Relaxed structures from a DFT study of the reaction AlH3(N(CH3)3)* → AlH3* + N(CH3)3* on Al/Ni-terminated NiAl(110) precovered with 4.3 CO per nm²

They can include metastable forms and reference structures, such as a clean host or a free molecule. Learned potentials proposed many of the starting structures, and made any amorphous part.

A slab (Al32C4Ni32O4), relaxed in rev-vdW-DF2 with the first 32 atoms held:
72
Lattice="9.9787 0 0 -3.3262 9.408 0 0 0 25" pbc="T T F"
Ni 0 0 6
Al 2.495 0 6
Ni 4.989 0 6
Al 7.484 0 6
Al -0.832 2.352 6
Ni 1.663 2.352 6
Al 4.158 2.352 6
Ni 6.652 2.352 6
Ni -1.663 4.704 6
Al 0.832 4.704 6
Ni 3.326 4.704 6
Al 5.821 4.704 6
Al -2.495 7.056 6
Ni 0 7.056 6
Al 2.495 7.056 6
Ni 4.989 7.056 6
Al 0.832 1.176 8.037
Ni 3.326 1.176 8.037
Al 5.821 1.176 8.037
Ni 8.316 1.176 8.037
Ni 0 3.528 8.037
Al 2.495 3.528 8.037
Ni 4.989 3.528 8.037
Al 7.484 3.528 8.037
Al -0.832 5.88 8.037
Ni 1.663 5.88 8.037
Al 4.158 5.88 8.037
Ni 6.653 5.88 8.037
Ni -1.663 8.232 8.037
Al 0.832 8.232 8.037
Ni 3.326 8.232 8.037
Al 5.821 8.232 8.037
Al 2.493 0.001 10.019
Ni 1.661 2.353 10.015
Al 0.83 4.705 10.019
Ni -0.002 7.057 10.015
Ni -0.015 0.039 10.054
Al 7.482 0.002 10.098
Al 4.171 2.348 10.071
Ni 6.651 2.354 10.114
Al 9.131 2.359 10.071
Ni -1.678 4.744 10.054
Ni 3.338 4.667 10.056
Al 5.819 4.706 10.098
Al 2.508 7.052 10.071
Ni 4.988 7.059 10.114
Al 7.467 7.063 10.071
Ni 1.675 9.371 10.056
Ni 3.305 1.125 11.951
Ni 0.015 3.583 11.951
Ni 1.642 5.829 11.951
Ni -1.648 8.287 11.952
Al 5.789 1.122 12.08
Al 0.871 1.205 12.14
Al 2.449 3.503 12.139
Al 7.51 3.59 12.08
Al 4.125 5.826 12.081
Al -0.793 5.909 12.14
Al 0.786 8.207 12.139
Al 5.847 8.294 12.081
Ni 8.318 1.254 12.21
Ni 4.979 3.459 12.209
Ni 6.654 5.957 12.21
Ni 3.317 8.164 12.209
C 8.327 1.388 13.972
C 4.964 3.337 13.972
C 6.66 6.083 13.973
C 3.3 8.055 13.973
O 8.338 1.484 15.123
O 4.951 3.252 15.124
O 6.666 6.172 15.125
O 3.287 7.979 15.126
